Relaxed surfaces of Ba2MnAs2O8 (P21/c)

Miller indices refer to the conventional cell with roughly a = 5.6 Å, b = 9.3 Å, c = 17.8 Å, beta = 108.0°. A slab's termination, or an adsorbate's site, needn't be the most stable one. Unless it was free, the lattice is the bulk crystal's, which may come from another functional.

A (001) slab (16 As, 16 Ba, 8 Mn and 64 O atoms), relaxed in r2SCAN+U with the first 30 atoms held:
104
Lattice="9.2195 0 0 0 10.9996 0 0 0 32.0633" pbc="T T F"
O 4.814 1.288 6.508
O 4.814 6.788 6.508
Ba 5.705 4.315 7.149
Ba 5.705 9.815 7.149
O 2.238 0.893 7.619
O 2.239 6.392 7.619
As 3.819 1.444 7.858
As 3.82 6.943 7.858
O 8.031 0.066 8.445
Mn 0.432 1.449 8.351
O 3.86 3.049 8.376
O 8.031 5.566 8.445
Mn 0.433 6.949 8.351
O 3.859 8.548 8.377
O 0.609 3.48 8.812
O 0.608 8.98 8.812
O 7.148 3.016 8.93
O 7.148 8.516 8.93
O 4.54 0.458 9.067
O 4.54 5.957 9.067
As 8.355 4.129 9.329
As 8.355 9.629 9.329
O 0.95 1.034 10.262
Ba 2.782 4.353 10.284
O 0.95 6.534 10.262
Ba 2.782 9.853 10.284
Ba 6.438 1.147 10.961
O 8.27 4.465 10.983
Ba 6.438 6.647 10.961
O 8.27 9.965 10.983
As 0.89 1.402 11.894
O 4.997 4.593 11.913
As 0.889 6.902 11.894
O 4.998 10.092 11.911
O 2.011 2.607 12.236
O 2.011 8.107 12.236
O 8.574 1.923 12.409
O 8.574 7.424 12.409
O 1.304 0.036 12.813
O 1.304 5.536 12.813
Mn 9.011 4.023 12.895
Mn 9.011 9.524 12.895
O 5.551 2.297 13.4
As 5.519 3.999 13.402
O 5.55 7.796 13.399
As 5.519 9.499 13.401
O 7.091 4.59 13.738
O 7.091 10.089 13.739
Ba 3.052 1.466 14.545
Ba 3.053 6.966 14.543
O 4.421 4.511 14.602
O 4.421 10.011 14.601
O 0.534 3.235 14.703
O 0.537 8.737 14.704
Ba 7.742 1.415 15.087
Ba 7.744 6.916 15.086
O 0.847 0.101 16.219
As 0.905 3.914 16.215
O 0.846 5.6 16.218
As 0.908 9.415 16.217
O 2.457 3.303 16.586
O 2.46 8.805 16.586
O 5.848 2.551 16.74
Mn 4.41 4.135 16.707
O 5.852 8.051 16.735
Mn 4.414 9.634 16.704
O 6.381 5.399 16.943
O 6.377 10.899 16.944
O 3.842 0.746 17.271
O 9.068 3.177 17.31
O 3.845 6.246 17.266
O 9.07 8.678 17.31
As 5.453 1.151 17.61
As 5.456 6.651 17.606
Ba 1.603 1.505 18.631
Ba 1.603 7.002 18.627
O 4.54 3.911 18.862
O 4.547 9.411 18.859
Ba 7.219 3.854 19.097
Ba 7.222 9.355 19.098
O 5.907 1.291 19.229
O 5.907 6.792 19.225
O 1.96 4.552 19.796
O 1.961 10.049 19.782
As 3.522 4.037 20.187
As 3.522 9.536 20.179
O 8.951 2.256 20.406
O 8.953 7.748 20.401
O 3.285 2.467 20.838
O 3.281 7.966 20.83
Mn 5 1.309 21.118
O 8.2 5.165 21.124
Mn 5.001 6.811 21.115
O 8.223 10.665 21.113
O 4.147 4.998 21.422
O 4.139 10.498 21.418
As 8.261 1.274 21.63
As 8.256 6.776 21.628
O 6.722 1.885 21.966
O 6.721 7.402 21.961
Ba 0.926 3.914 22.244
Ba 0.936 9.409 22.239
O 0.131 1.398 22.911
O 0.126 6.898 22.908
